Relaxed crystal structures

Ag2B2TeS3 (C2), relaxed in r2SCAN:
{"group": "C2", "cell": {"a": 9.891, "b": 5.474, "c": 6.051, "beta": 119.86}, "sites": [["Ag", "4c", 0.1584, 0, 0.9173], ["B", "4c", 0.1343, 0.5914, 0.4059], ["Te", "2a", 0, 0.3993, 0], ["S", "2b", 0, 0.7641, 0.5], ["S", "4c", 0.2682, 0.8231, 0.3669]]}

Cu2B2Te3Se (C2), relaxed in r2SCAN:
{"group": "C2", "cell": {"a": 11.935, "b": 5.63, "c": 5.544, "beta": 118.75}, "sites": [["Cu", "4c", 0.1182, 0, 0.8784], ["B", "4c", 0.1204, 0.4741, 0.3562], ["Se", "2a", 0, 0.2778, 0], ["Te", "2b", 0, 0.693, 0.5], ["Te", "4c", 0.2497, 0.7339, 0.2821]]}

Cu2B2TeS3 (C2), relaxed in r2SCAN:
{"group": "C2", "cell": {"a": 10.583, "b": 5.075, "c": 5.306, "beta": 117.71}, "sites": [["Cu", "4c", 0.1415, 0, 0.8727], ["B", "4c", 0.1322, 0.549, 0.4027], ["Te", "2a", 0, 0.3181, 0], ["S", "2b", 0, 0.7407, 0.5], ["S", "4c", 0.2507, 0.786, 0.3109]]}

Ag2B2SeS3 (C2), relaxed in r2SCAN:
{"group": "C2", "cell": {"a": 10.073, "b": 5.472, "c": 5.698, "beta": 121.17}, "sites": [["Ag", "4c", 0.1387, 0, 0.8993], ["B", "4c", 0.129, 0.5372, 0.3895], ["Se", "2a", 0, 0.3656, 0], ["S", "2b", 0, 0.7042, 0.5], ["S", "4c", 0.2594, 0.7766, 0.353]]}
